Relaxed structures from a DFT study of the Ga vacancy at the Ga core of the 90° Shockley partial in GaAs (F-43m)

They can include metastable forms and reference structures, such as a clean host or a free molecule. Learned potentials proposed many of the starting structures, and made any amorphous part.

The defect in the dipole's cell (As288Ga287, charge -1), relaxed in r2SCAN:
575
Lattice="19.6274 -19.6999 0.0151 21.968 19.6999 -0.0305 0 0 16.0337" pbc="T T T"
As 10.981 -10.257 0.015
As 17.972 -10.253 0.006
Ga 20.293 -9.439 0.004
As 20.322 -6.977 0.01
As 27.198 -6.989 0.004
Ga 22.638 -6.152 0.006
Ga 29.501 -6.199 0.022
Ga 8.6 -6.118 0.009
Ga 15.699 -6.142 0.003
As 15.82 -3.683 -0.002
As 22.757 -3.69 0.007
As 29.559 -3.74 0.015
Ga 18.179 -2.869 0.006
Ga 25.076 -2.862 -0.002
As 18.509 -0.422 0.005
Ga 7.812 0.396 -0.005
As 35.454 2.825 -0.004
As 21.129 2.872 0.002
As 14.353 3.004 0.012
Ga 23.462 3.71 -0.003
Ga 16.634 3.756 0.015
As 30.601 6.103 0.027
As 16.705 6.191 0.014
As 23.576 6.165 -0.001
Ga 12.124 6.984 -0.007
Ga 18.999 6.997 0.004
Ga 25.907 6.98 0
Ga 32.941 6.956 -0.006
As 12.127 9.416 -0.005
As 19.023 9.443 0.004
As 25.946 9.44 -0.006
Ga 14.423 10.208 0.032
Ga 21.321 10.273 -0.007
Ga 28.273 10.266 0.004
As 21.289 12.728 -0.014
As 28.249 12.727 -0.016
Ga 16.687 13.467 -0.01
Ga 23.596 13.557 -0.022
Ga 30.585 3.619 0.082
As 14.402 12.648 0.07
Ga 31.87 -3.013 0.214
Ga 13.872 0.624 0.307
As 32.43 -0.624 0.719
Ga 11.654 0.616 1.401
As 34.727 -0.613 1.735
As 12.253 -3.588 1.876
Ga 24.312 0.428 1.937
Ga 39.308 0.429 1.943
As 10.967 2.939 1.932
Ga 6.492 3.755 1.946
As 22.004 19.281 1.933
As 16.999 -16.818 1.998
Ga 19.31 -15.993 1.995
As 19.18 -13.538 2.003
As 26.039 -13.503 1.987
Ga 14.478 -12.748 2.01
Ga 21.488 -12.723 1.997
As 14.468 -10.266 2.007
As 21.442 -10.264 2.005
As 28.3 -10.25 1.997
Ga 30.609 -9.504 2.009
Ga 9.819 -9.394 2.026
Ga 16.804 -9.436 2.013
Ga 23.742 -9.436 2.005
As 30.602 -7.076 2.012
As 16.838 -6.966 2.021
As 23.765 -6.98 2.009
As 9.83 -6.906 2.01
Ga 19.174 -6.154 2.015
Ga 26.069 -6.173 2.005
Ga 12.181 -6.067 1.952
As 5.034 -3.668 2.01
As 19.297 -3.691 2.023
As 26.16 -3.715 2.003
Ga 35.107 -3.032 2.004
Ga 21.633 -2.857 2.008
Ga 28.464 -2.93 2.015
Ga 7.359 -2.794 2.042
Ga 14.686 -2.816 1.992
As 28.782 -0.473 1.951
As 21.955 -0.407 1.991
Ga 4.659 0.412 2.03
Ga 17.493 0.411 2.046
As 4.242 2.865 1.987
As 17.709 2.87 2.017
As 24.627 2.875 1.991
Ga 34.163 3.571 2.002
Ga 20.011 3.702 2.012
Ga 27.002 3.672 1.998
Ga 13.206 3.829 1.989
As 27.084 6.14 1.999
As 34.105 6.07 1.989
As 13.266 6.246 2.014
As 20.122 6.157 2.008
Ga 29.435 6.945 2.037
Ga 8.693 7.018 1.958
Ga 15.569 6.99 2.019
Ga 22.43 6.991 2.004
As 15.579 9.425 2.031
As 22.47 9.448 2
As 29.462 9.43 2.009
Ga 17.869 10.246 2.01
Ga 24.787 10.277 1.997
As 17.834 12.693 2.005
As 24.765 12.735 1.988
Ga 20.122 13.53 1.99
Ga 27.085 13.575 1.991
As 20.017 15.983 1.974
Ga 22.302 16.823 1.963
Ga 32.888 -6.298 2.117
As 15.207 -0.403 2.082
As 31.708 2.771 2.135
As 32.854 -3.866 2.238
As 7.042 -0.34 2.181
Ga 31.03 0.398 2.449
As 11.766 -0.374 3.689
Ga 11.183 -2.766 3.925
As 38.096 -0.427 3.889
Ga 27.635 0.407 3.907
Ga 35.711 0.415 3.868
Ga 9.843 3.809 3.949
As 20.446 -16.828 4.006
Ga 22.741 -16.002 4.01
As 15.683 -13.545 4.009
As 22.619 -13.548 4.008
Ga 18.01 -12.723 4.007
Ga 24.908 -12.722 4.007
As 10.984 -10.27 4.022
As 17.973 -10.262 4.012
As 24.861 -10.273 4.01
Ga 27.153 -9.474 4.005
Ga 13.308 -9.396 4.006
Ga 20.294 -9.444 4.01
As 20.324 -6.984 4.015
As 27.153 -7.039 4.011
As 13.326 -6.909 3.992
Ga 29.463 -6.33 4.016
Ga 22.637 -6.153 4.012
Ga 15.68 -6.114 4.027
Ga 8.677 -6.005 4.019
As 29.457 -3.915 4.004
As 36.241 -3.764 4.026
As 22.751 -3.696 4.01
As 15.777 -3.646 4.044
As 8.699 -3.501 4.019
Ga 3.793 -2.879 4.003
Ga 18.155 -2.851 4.028
Ga 25.065 -2.874 4.004
As 3.443 -0.427 3.979
As 25.333 -0.42 3.98
Ga 1.133 0.416 3.97
Ga 20.859 0.422 4.034
As 28.142 2.829 4.025
As 14.279 2.869 3.973
As 21.145 2.873 4.012
As 35.426 2.856 3.988
As 7.565 3.007 3.986
Ga 16.571 3.684 4.015
Ga 23.477 3.705 4.001
Ga 37.769 3.696 3.967
As 16.675 6.14 4.021
As 9.838 6.241 3.954
As 23.59 6.166 4.003
Ga 32.944 6.94 4.003
Ga 12.127 7.021 4.015
Ga 18.973 6.963 4.011
Ga 25.922 6.99 4.001
As 12.124 9.449 4.017
As 19.007 9.415 4.009
As 25.968 9.459 3.997
Ga 14.433 10.198 4.043
Ga 21.305 10.253 4.004
Ga 28.302 10.303 4.005
As 21.272 12.707 3.996
As 28.307 12.784 3.992
Ga 16.688 13.485 4.017
Ga 23.575 13.534 3.989
As 23.461 15.986 3.975
Ga 18.859 16.82 3.97
As 18.511 -0.406 4.093
Ga 14.059 0.393 4.077
Ga 30.569 3.61 4.13
As 30.596 6.096 4.069
As 14.421 12.628 4.08
Ga 31.667 -3.04 4.242
Ga 8.071 0.619 4.258
As 31.152 -0.636 4.768
Ga 10.288 0.602 5.349
As 28.847 -0.619 5.765
As 34.789 -0.478 5.919
Ga 39.258 0.416 5.913
As 10.93 2.924 5.921
As 21.976 19.283 5.941
As 16.968 -16.827 6.008
Ga 19.286 -16.002 6.014
As 19.166 -13.545 6.016
As 26.037 -13.507 6.024
Ga 14.515 -12.706 6.016
Ga 21.477 -12.729 6.018
As 21.432 -10.27 6.018
As 28.302 -10.255 6.009
As 14.486 -10.237 6.009
Ga 30.603 -9.48 6.037
Ga 9.819 -9.397 6.024
Ga 16.819 -9.427 6.016
Ga 23.733 -9.445 6.016
As 16.851 -6.966 6.018
As 23.751 -6.993 6.018
As 30.6 -7.049 6.043
As 9.827 -6.909 6.022
Ga 19.184 -6.153 6.02
Ga 26.055 -6.202 6.019
Ga 12.171 -6.057 6.012
As 26.122 -3.754 6.017
As 5 -3.702 6.004
As 19.306 -3.695 6.023
As 12.224 -3.571 6.018
Ga 28.421 -3.023 5.99
Ga 21.641 -2.862 6.019
Ga 35.083 -2.942 6.014
Ga 7.308 -2.812 6
As 6.746 -0.406 6.032
As 21.965 -0.414 6.035
Ga 4.465 0.401 6.021
Ga 24.288 0.439 6.007
As 4.234 2.87 6.001
As 17.684 2.864 6.025
As 24.609 2.884 6.014
Ga 6.5 3.748 6.032
Ga 13.216 3.713 5.983
Ga 20.001 3.688 6.014
Ga 26.968 3.699 6.003
Ga 34.243 3.686 6.032
As 20.115 6.147 6.015
As 34.159 6.148 6.006
As 13.249 6.163 6.001
As 27.073 6.159 6.013
Ga 8.697 7.004 5.975
Ga 15.544 6.959 6.025
Ga 22.427 6.977 6.007
Ga 29.419 6.972 6.045
As 15.569 9.402 6.043
As 22.465 9.434 6.006
As 29.456 9.447 6.018
Ga 17.862 10.222 6.014
Ga 24.781 10.258 6.002
As 17.837 12.668 6.009
As 24.75 12.715 5.993
Ga 20.116 13.529 5.998
Ga 27.067 13.548 5.99
As 20.007 15.986 5.981
Ga 22.291 16.824 5.978
Ga 32.896 -6.287 6.094
Ga 14.629 -2.787 6.069
Ga 17.309 0.419 6.092
As 31.911 2.823 6.148
As 32.868 -3.853 6.171
As 14.919 -0.336 6.229
Ga 32.559 0.442 6.452
As 10.132 -0.398 7.639
Ga 10.795 -2.77 7.914
As 25.495 -0.419 7.945
Ga 27.889 0.42 7.901
Ga 35.942 0.388 7.879
Ga 9.825 3.761 7.922
As 20.446 -16.829 8.016
Ga 22.75 -16.009 8.035
As 15.686 -13.536 8.023
As 22.628 -13.547 8.019
Ga 18.011 -12.716 8.026
Ga 24.911 -12.691 8.026
As 10.981 -10.257 8.033
As 17.972 -10.254 8.025
As 24.877 -10.241 8.02
Ga 13.313 -9.413 8.017
Ga 20.292 -9.439 8.025
Ga 27.179 -9.442 8.016
As 20.322 -6.977 8.029
As 27.199 -6.991 8.023
As 13.347 -6.937 8.002
Ga 22.638 -6.151 8.025
Ga 29.501 -6.199 8.04
Ga 8.592 -6.112 8.023
Ga 15.696 -6.14 8.026
As 36.23 -3.793 8.002
As 8.494 -3.665 8.023
As 15.813 -3.682 8.032
As 22.757 -3.69 8.025
As 29.56 -3.741 8.032
Ga 3.808 -2.864 8.021
Ga 18.172 -2.869 8.032
Ga 25.076 -2.862 8.016
As 38.24 -0.436 7.958
Ga 1.115 0.41 8.013
Ga 20.823 0.422 8.021
As 35.452 2.824 8.015
As 7.599 2.853 8.007
As 21.125 2.87 8.024
As 28.18 2.858 7.984
As 14.339 2.992 8.023
Ga 16.621 3.745 8.028
Ga 23.459 3.708 8.017
Ga 37.768 3.706 7.999
As 30.601 6.104 8.044
As 9.824 6.201 7.971
As 16.698 6.182 8.03
As 23.574 6.162 8.017
Ga 12.119 6.976 7.998
Ga 18.991 6.989 8.02
Ga 25.906 6.977 8.018
Ga 32.942 6.955 8.011
As 12.125 9.41 8.009
As 19.016 9.436 8.022
As 25.943 9.436 8.012
Ga 14.421 10.205 8.046
Ga 21.314 10.264 8.01
Ga 28.271 10.263 8.022
As 21.277 12.717 8.003
As 28.244 12.723 8.004
Ga 16.686 13.465 8.007
Ga 23.581 13.543 7.999
As 23.471 15.996 7.982
Ga 18.855 16.799 7.991
As 3.442 -0.418 8.06
As 18.494 -0.422 8.052
Ga 7.803 0.337 8.087
Ga 30.587 3.619 8.099
As 14.401 12.646 8.087
Ga 31.872 -3.013 8.231
Ga 13.842 0.611 8.312
As 32.433 -0.624 8.736
Ga 11.557 0.667 9.285
As 34.728 -0.614 9.755
As 12.205 -3.544 9.897
As 10.953 2.97 9.913
As 16.995 -16.82 10.021
Ga 19.307 -15.995 10.025
As 19.18 -13.54 10.024
As 26.044 -13.528 10.008
Ga 14.477 -12.748 10.029
Ga 21.49 -12.725 10.026
As 14.468 -10.265 10.025
As 21.442 -10.265 10.024
As 28.304 -10.266 10.015
Ga 30.608 -9.51 10.025
Ga 9.818 -9.388 10.039
Ga 16.803 -9.436 10.032
Ga 23.742 -9.434 10.026
As 30.603 -7.08 10.029
As 16.837 -6.967 10.042
As 23.766 -6.98 10.026
As 9.823 -6.901 10.024
Ga 19.174 -6.155 10.035
Ga 26.07 -6.174 10.024
Ga 12.163 -6.035 9.97
As 5.024 -3.673 10.025
As 19.297 -3.693 10.044
As 26.162 -3.715 10.02
Ga 35.107 -3.033 10.022
Ga 21.633 -2.858 10.027
Ga 28.466 -2.93 10.032
Ga 14.646 -2.818 10.015
Ga 7.307 -2.685 10.018
As 28.785 -0.473 9.967
As 21.956 -0.409 10.013
Ga 4.731 0.382 10.018
Ga 24.313 0.428 9.956
Ga 39.299 0.427 9.983
As 4.276 2.85 9.998
As 17.69 2.865 10.036
As 24.627 2.874 10.009
Ga 34.162 3.571 10.02
Ga 19.998 3.695 10.031
Ga 27.002 3.672 10.016
Ga 13.194 3.836 9.992
As 27.084 6.14 10.016
As 34.104 6.071 10.007
As 13.261 6.25 10.025
As 20.114 6.151 10.025
Ga 8.691 6.996 9.982
Ga 15.564 6.988 10.034
Ga 22.424 6.986 10.022
As 15.576 9.423 10.047
As 22.465 9.442 10.017
As 29.461 9.431 10.026
Ga 17.866 10.243 10.027
Ga 24.78 10.272 10.014
As 17.832 12.69 10.023
As 24.758 12.728 10.005
Ga 20.118 13.527 10.01
Ga 27.075 13.577 10.008
As 20.012 15.98 9.995
Ga 22.297 16.82 9.99
As 21.988 19.277 9.996
Ga 32.887 -6.301 10.134
As 15.125 -0.4 10.127
Ga 17.434 0.411 10.082
Ga 6.558 3.719 10.067
Ga 29.435 6.946 10.054
As 31.709 2.771 10.152
As 32.854 -3.869 10.255
As 7.091 -0.265 10.291
Ga 31.033 0.398 10.465
As 11.524 -0.328 11.695
As 38.09 -0.43 11.922
Ga 27.64 0.407 11.922
Ga 35.707 0.415 11.892
Ga 9.716 3.719 11.915
As 20.466 -16.829 12.023
Ga 22.773 -16.024 12.017
As 22.633 -13.561 12.024
As 15.683 -13.546 12.027
Ga 18.01 -12.725 12.026
Ga 24.921 -12.724 12.018
As 10.98 -10.265 12.037
As 17.974 -10.264 12.029
As 24.863 -10.275 12.025
Ga 27.158 -9.48 12.02
Ga 13.303 -9.389 12.019
Ga 20.295 -9.446 12.028
As 20.326 -6.986 12.031
As 27.156 -7.044 12.028
As 13.318 -6.899 12.001
Ga 29.464 -6.333 12.032
Ga 22.638 -6.155 12.029
Ga 15.674 -6.113 12.044
Ga 8.663 -5.992 12.027
As 29.457 -3.916 12.02
As 36.24 -3.767 12.045
As 22.754 -3.697 12.026
As 8.639 -3.509 12.012
Ga 3.807 -2.855 12.021
Ga 18.146 -2.853 12.044
Ga 25.068 -2.874 12.02
Ga 11.076 -2.766 11.95
As 3.516 -0.404 12.009
As 25.339 -0.42 11.995
Ga 1.192 0.417 12.003
Ga 20.847 0.421 12.048
As 7.578 2.666 11.984
As 28.144 2.83 12.042
As 14.245 2.875 11.99
As 21.14 2.872 12.028
As 35.424 2.856 12.008
Ga 16.553 3.679 12.034
Ga 23.474 3.704 12.017
Ga 37.768 3.695 11.988
As 16.666 6.136 12.037
As 9.83 6.177 11.971
As 23.588 6.165 12.019
Ga 32.942 6.943 12.02
Ga 12.105 6.999 12.025
Ga 18.968 6.96 12.028
Ga 25.92 6.99 12.018
As 12.117 9.433 12.032
As 19.006 9.414 12.026
As 25.966 9.457 12.014
Ga 21.305 10.254 12.021
Ga 28.297 10.304 12.021
As 21.276 12.709 12.014
As 28.303 12.782 12.005
Ga 16.685 13.481 12.035
Ga 23.58 13.542 12.006
As 23.474 15.994 11.994
Ga 18.858 16.818 11.992
As 15.765 -3.645 12.057
As 18.493 -0.407 12.107
Ga 13.913 0.41 12.092
Ga 30.569 3.612 12.146
As 30.595 6.097 12.086
Ga 14.426 10.189 12.059
As 14.418 12.621 12.097
Ga 31.668 -3.041 12.259
As 31.152 -0.637 12.785
Ga 10.695 0.64 13.747
As 28.847 -0.62 13.781
As 7.118 -0.263 13.835
As 34.781 -0.479 13.937
Ga 39.277 0.419 13.933
Ga 6.574 3.73 13.905
As 16.977 -16.826 14.024
Ga 19.298 -16.005 14.021
As 19.172 -13.546 14.031
As 26.05 -13.52 14.028
Ga 14.514 -12.705 14.03
Ga 21.485 -12.734 14.025
As 21.434 -10.274 14.034
As 28.309 -10.263 14.023
As 14.486 -10.237 14.02
Ga 9.817 -9.393 14.041
Ga 16.819 -9.428 14.031
Ga 23.734 -9.445 14.027
As 16.852 -6.967 14.03
As 23.752 -6.993 14.035
As 9.82 -6.907 14.032
Ga 19.185 -6.155 14.034
Ga 26.056 -6.202 14.032
Ga 12.164 -6.06 14.025
As 26.123 -3.754 14.033
As 5.04 -3.668 14.015
As 19.308 -3.698 14.032
As 12.209 -3.572 14.012
Ga 28.422 -3.024 14.005
Ga 21.643 -2.864 14.032
Ga 35.081 -2.943 14.032
Ga 7.334 -2.699 14.026
As 21.972 -0.416 14.04
Ga 4.744 0.402 13.977
Ga 24.292 0.44 14.018
As 4.292 2.863 14.002
As 17.677 2.865 14.04
As 24.611 2.884 14.029
As 10.913 3.027 13.953
Ga 13.238 3.745 14.014
Ga 19.998 3.689 14.029
Ga 26.969 3.7 14.019
Ga 34.241 3.688 14.049
As 20.115 6.149 14.031
As 13.249 6.185 14.021
As 27.073 6.16 14.029
As 34.158 6.15 14.022
Ga 8.7 6.994 13.977
Ga 15.549 6.967 14.044
Ga 22.428 6.982 14.023
As 22.47 9.441 14.022
As 29.455 9.448 14.033
Ga 17.865 10.226 14.03
Ga 24.787 10.271 14.017
As 17.841 12.671 14.026
As 24.766 12.73 14.008
Ga 20.121 13.534 14.015
Ga 27.086 13.578 14.002
As 20.017 15.991 13.999
Ga 22.305 16.829 13.994
As 22.004 19.288 13.959
Ga 30.604 -9.482 14.051
As 30.601 -7.051 14.059
Ga 32.896 -6.288 14.111
Ga 14.614 -2.783 14.079
Ga 17.282 0.421 14.097
Ga 29.419 6.974 14.062
As 15.57 9.408 14.06
As 32.867 -3.854 14.188
As 14.872 -0.326 14.222
As 31.91 2.825 14.165
Ga 32.554 0.443 14.471
As 10.165 -0.447 15.846
Ga 27.889 0.419 15.917
Ga 35.94 0.39 15.892
As 20.463 -16.829 16.023
Ga 22.766 -16.014 16.005
As 22.635 -13.55 16.029
As 15.687 -13.534 16.037
Ga 18.012 -12.716 16.036
Ga 24.916 -12.691 16.016
As 24.878 -10.241 16.032
Ga 13.315 -9.42 16.029
Ga 27.179 -9.44 16.024
As 13.351 -6.947 16.007
As 36.232 -3.791 16.018
As 8.508 -3.669 16.029
Ga 3.842 -2.847 16.019
Ga 10.833 -2.839 15.955
As 3.566 -0.391 16.005
As 25.494 -0.419 15.96
As 38.237 -0.436 15.965
Ga 1.195 0.415 16.001
Ga 20.834 0.423 16.022
As 7.599 2.889 15.992
As 28.18 2.858 16
Ga 37.771 3.707 16.01
Ga 9.832 3.779 16.007
As 9.828 6.214 15.994
As 23.497 16.012 15.999
Ga 18.857 16.8 16.005
